Relaxed structures: Fm-3m Al(111) on P3121 GaAsO4(01-12)

10 cells of Al(111) on 1 of GaAsO4(01-12), with [1-21] along [2-1-10]; the film is strained by +1.4% and +1.1% in the plane and −0.8% along its normal. The learned potential PET-MAD placed the film on the substrate, for up to three pairs of terminations. DFT then relaxed up to 6 Å on each side of the interface, with the rest of the substrate held and the rest of the film rigid, and the same atoms of each slab alone.

The interface (Al60As18Ga18O72), relaxed in r2SCAN+rVV10:
168
Lattice="4.9258 0 0 0 14.2574 0 0 0 46.08" pbc="T T F"
O 3.5 9.54 6.647
O 4.348 3.028 6.851
O 1.82 7.431 7.348
O 4.255 0.207 7.391
O 1.969 4.442 7.827
As 2.764 8.754 7.839
As 3.611 4.113 7.963
O 4.353 5.613 7.986
O 2.089 12.904 7.964
Ga 4.755 1.777 8.198
Ga 1.178 6.071 8.313
O 4.473 11.758 8.281
As 3.688 13.233 8.371
Ga 1.285 11.439 8.672
O 1.647 9.729 8.782
O 3.76 8.214 9.147
O 3.791 2.99 9.268
O 1.172 1.303 9.375
O 3.817 13.797 9.965
O 1.324 6.549 10.094
O 1.691 11.88 10.686
O 4.203 4.917 10.838
Ga 3.58 8.741 10.859
As 1.05 1.697 11.035
O 4.439 10.4 11.199
O 1.795 3.166 11.333
As 0.291 6.144 11.356
Ga 2.761 13.332 11.363
O 1.924 9.167 11.543
O 4.407 1.822 11.621
Ga 3.562 3.468 11.73
As 1.092 10.605 11.719
O 1.708 0.421 11.937
O 4.231 7.393 11.924
O 1.287 5.69 12.627
O 3.792 12.87 12.781
O 1.329 11.101 13.323
O 3.75 4.023 13.477
O 1.768 2.32 14.181
O 4.171 9.292 14.167
Ga 1.099 6.245 14.374
As 3.555 13.366 14.385
O 4.292 0.614 14.637
O 1.931 7.856 14.709
As 2.742 3.58 14.761
Ga 0.264 10.709 14.761
O 1.931 13.562 14.813
O 4.292 6.546 14.885
Ga 1.099 0.915 15.148
As 3.555 8.052 15.137
O 1.768 4.84 15.341
O 4.171 12.126 15.355
O 3.75 3.137 16.045
O 1.329 10.317 16.199
O 3.792 8.548 16.741
O 1.287 1.47 16.895
O 1.708 6.739 17.585
O 4.231 14.025 17.598
Ga 3.562 3.692 17.792
As 1.092 10.813 17.803
O 4.394 5.303 18.126
O 1.829 12.319 18.055
As 0.279 1.027 18.179
Ga 2.727 8.156 18.179
O 4.394 11.009 18.231
O 1.829 3.994 18.303
As 1.092 5.499 18.555
Ga 3.562 12.62 18.565
O 4.231 2.288 18.759
O 1.708 9.573 18.773
O 1.287 0.585 19.462
O 3.792 7.764 19.617
O 1.329 5.995 20.158
O 3.75 13.175 20.313
O 4.171 4.187 21.003
O 1.768 11.472 21.016
Ga 1.116 1.161 21.204
As 3.568 8.232 21.221
O 4.301 9.734 21.459
O 1.961 2.743 21.573
Ga 0.29 5.578 21.615
As 2.734 12.725 21.574
O 4.322 1.466 21.735
O 1.954 8.447 21.658
Ga 1.103 10.044 21.933
As 3.575 2.963 22.013
O 4.198 7.006 22.173
O 1.799 14.002 22.173
O 3.75 12.215 22.82
O 1.403 5.271 23.043
O 3.813 3.47 23.595
O 1.236 10.747 23.629
O 4.344 8.934 24.521
Ga 3.631 12.789 24.53
O 1.831 1.732 24.646
As 1.199 5.816 24.624
O 4.481 0.168 24.66
O 2.019 7.253 24.923
O 4.508 6.024 25.038
As 0.425 10.185 24.984
O 1.924 13.131 25.086
As 1.126 0.357 25.226
Ga 3.242 2.991 25.318
O 1.794 4.535 25.635
Ga 3.69 7.605 25.746
O 4.373 11.496 25.651
O 1.62 9.908 26.122
O 0.91 0.391 26.992
Al 1.598 4.474 27.518
Al 4.063 3.013 27.815
Al 4.176 11.583 27.846
Al 1.698 10.104 27.923
Al 4.076 0.163 28.128
Al 1.673 1.751 28.137
Al 4.12 8.632 28.086
Al 1.753 12.9 28.123
Al 4.099 5.745 28.155
Al 1.615 7.169 28.168
Al 0.039 1.589 30.338
Al 0.083 4.388 30.346
Al 2.509 8.707 30.344
Al 0.093 10.157 30.306
Al 0.046 12.974 30.337
Al 2.472 0.14 30.383
Al 2.544 3.048 30.357
Al 2.487 5.821 30.413
Al 0.011 7.263 30.397
Al 2.564 11.526 30.36
Al 0.877 0.136 32.657
Al 3.34 1.562 32.657
Al 0.877 2.988 32.657
Al 3.34 4.413 32.657
Al 0.877 5.839 32.657
Al 3.34 7.265 32.657
Al 0.877 8.691 32.657
Al 3.34 10.117 32.657
Al 0.877 11.542 32.657
Al 3.34 12.968 32.657
Al 4.161 0.136 34.936
Al 1.698 1.562 34.936
Al 4.161 2.988 34.936
Al 1.698 4.413 34.936
Al 4.161 5.839 34.936
Al 1.698 7.265 34.936
Al 4.161 8.691 34.936
Al 1.698 10.117 34.936
Al 4.161 11.542 34.936
Al 1.698 12.968 34.936
Al 2.513 0.132 37.211
Al 0.05 1.558 37.211
Al 2.513 2.984 37.211
Al 0.05 4.41 37.211
Al 2.513 5.835 37.211
Al 0.05 7.261 37.211
Al 2.513 8.687 37.211
Al 0.05 10.112 37.211
Al 2.513 11.538 37.211
Al 0.05 12.964 37.211
Al 0.868 0.126 39.512
Al 3.331 1.552 39.512
Al 0.868 2.978 39.512
Al 3.331 4.403 39.512
Al 0.868 5.829 39.512
Al 3.331 7.255 39.512
Al 0.868 8.681 39.512
Al 3.331 10.106 39.512
Al 0.868 11.532 39.512
Al 3.331 12.958 39.512

The strained slab of Fm-3m Al(111) alone (Al60), relaxed in r2SCAN+rVV10:
60
Lattice="4.9258 0 0 0 14.2574 0 0 0 25.6" pbc="T T F"
Al 4.141 0.153 7.086
Al 1.678 1.577 7.086
Al 4.141 3.004 7.088
Al 1.677 4.43 7.088
Al 4.14 5.856 7.086
Al 1.677 7.282 7.086
Al 4.14 8.708 7.086
Al 1.677 10.134 7.086
Al 4.14 11.559 7.085
Al 1.677 12.986 7.086
Al 2.496 0.163 9.387
Al 0.033 1.588 9.387
Al 2.496 3.014 9.387
Al 0.033 4.44 9.387
Al 2.496 5.865 9.387
Al 0.033 7.291 9.387
Al 2.496 8.717 9.387
Al 0.033 10.143 9.388
Al 2.496 11.569 9.387
Al 0.033 12.995 9.387
Al 0.847 0.166 11.66
Al 3.31 1.592 11.66
Al 0.847 3.018 11.66
Al 3.31 4.444 11.66
Al 0.847 5.869 11.66
Al 3.31 7.295 11.66
Al 0.847 8.721 11.66
Al 3.31 10.146 11.66
Al 0.847 11.572 11.66
Al 3.31 12.998 11.66
Al 4.131 0.166 13.939
Al 1.668 1.592 13.939
Al 4.131 3.018 13.939
Al 1.668 4.444 13.939
Al 4.131 5.869 13.939
Al 1.668 7.295 13.939
Al 4.131 8.721 13.939
Al 1.668 10.146 13.939
Al 4.131 11.572 13.939
Al 1.668 12.998 13.939
Al 2.482 0.162 16.213
Al 0.02 1.588 16.213
Al 2.482 3.014 16.213
Al 0.02 4.439 16.213
Al 2.482 5.865 16.213
Al 0.02 7.291 16.213
Al 2.482 8.717 16.213
Al 0.02 10.142 16.213
Al 2.482 11.568 16.213
Al 0.02 12.994 16.213
Al 0.838 0.156 18.515
Al 3.301 1.582 18.515
Al 0.838 3.008 18.515
Al 3.301 4.434 18.515
Al 0.838 5.859 18.515
Al 3.301 7.285 18.515
Al 0.838 8.711 18.515
Al 3.301 10.136 18.515
Al 0.838 11.562 18.515
Al 3.301 12.988 18.515
